Relaxed structures: Pm-3m YPd3(111) on Pm-3m ScAl3(111)

1 cell of YPd3(111) on 1 of ScAl3(111), with [1-10] along [10-1]; the film is strained by −0.1% and −0.1% in the plane and +0.2% along its normal. The learned potential PET-MAD placed the film on the substrate, for up to three pairs of terminations. DFT then relaxed up to 6 Å on each side of the interface, with the rest of the substrate held and the rest of the film rigid, and the same atoms of each slab alone.

The interface (15 Al, 15 Pd, 5 Sc and 5 Y atoms), relaxed in r2SCAN+rVV10:
40
Lattice="5.7692 0 0 -2.8846 4.9963 0 0 0 34.56" pbc="T T F"
Al 1.458 0.847 6.655
Al 4.307 0.847 6.657
Sc -0.005 3.335 6.742
Al 2.882 3.308 6.656
Al 2.882 0.013 9.056
Sc 5.766 0.001 9.12
Al 1.451 2.494 9.058
Al 4.314 2.494 9.057
Al 0 1.665 11.437
Sc 2.885 1.665 11.437
Al -1.442 4.164 11.437
Al 1.442 4.164 11.437
Al 1.446 0.828 13.811
Al 4.329 0.831 13.815
Sc 0.007 3.326 13.758
Al 2.89 3.329 13.811
Al 1.426 2.506 16.147
Al 0.011 4.962 16.15
Al -1.408 2.504 16.151
Sc -2.874 4.989 16.195
Pd 0.002 1.721 18.329
Pd -1.383 4.125 18.333
Pd 1.392 4.127 18.328
Y 2.885 1.661 18.668
Pd -1.417 2.505 20.814
Pd 1.417 2.507 20.812
Pd 0.002 4.962 20.813
Y 2.887 4.989 20.785
Pd 1.445 0.826 23.161
Pd 4.329 0.826 23.161
Y 0.003 3.324 23.161
Pd 2.887 3.324 23.161
Pd -0.001 1.649 25.519
Y 2.882 1.66 25.499
Pd -1.453 4.165 25.519
Pd 1.455 4.169 25.519
Pd 1.44 2.498 27.801
Pd 4.326 2.494 27.801
Pd 0.001 4.994 27.8
Y 0.004 0 27.913

The strained slab of Pm-3m YPd3(111) alone (15 Pd and 5 Y atoms), relaxed in r2SCAN+rVV10:
20
Lattice="5.7692 0 0 -2.8846 4.9963 0 0 0 23.04" pbc="T T F"
Y 2.877 1.665 6.794
Pd -0.007 1.674 6.878
Pd -1.431 4.151 6.879
Pd 1.425 4.154 6.878
Pd 2.881 0.012 9.166
Pd 1.448 2.487 9.168
Pd 4.309 2.484 9.166
Y 2.881 4.99 9.176
Pd 1.441 0.825 11.521
Pd 4.325 0.825 11.521
Y -0.001 3.324 11.521
Pd 2.883 3.324 11.521
Pd -0.005 1.648 13.879
Y 2.878 1.66 13.859
Pd -1.457 4.164 13.879
Pd 1.451 4.168 13.88
Pd 1.436 2.498 16.162
Pd 4.322 2.493 16.162
Pd -0.003 4.994 16.16
Y -2.884 4.996 16.273
